Relaxed surfaces of CaScBi (P4/nmm)

Miller indices refer to the conventional cell with roughly a = 4.6 Å, c = 8.2 Å. A slab's termination, or an adsorbate's site, needn't be the most stable one. Unless it was free, the lattice is the bulk crystal's, which may come from another functional.

A (001) slab (8 Bi, 8 Ca and 8 Sc atoms), relaxed in r2SCAN+rVV10:
24
Lattice="4.511 0 0 0 4.511 0 0 0 45.8688" pbc="T T F"
Ca 3.383 3.383 7.577
Bi 1.128 1.128 8.171
Sc 3.383 1.128 10.347
Sc 1.128 3.383 10.347
Bi 3.383 3.383 12.545
Ca 1.128 1.128 13.271
Ca 3.383 3.383 15.862
Bi 1.128 1.128 16.59
Sc 3.383 1.128 18.777
Sc 1.128 3.383 18.777
Bi 3.383 3.383 20.933
Ca 1.128 1.128 21.63
Ca 3.383 3.383 24.239
Bi 1.128 1.128 24.935
Sc 3.383 1.128 27.091
Sc 1.128 3.383 27.091
Bi 3.383 3.383 29.278
Ca 1.128 1.128 30.006
Ca 3.383 3.383 32.598
Bi 1.128 1.128 33.324
Sc 3.383 1.128 35.523
Sc 1.128 3.383 35.523
Bi 3.383 3.383 37.698
Ca 1.128 1.128 38.292
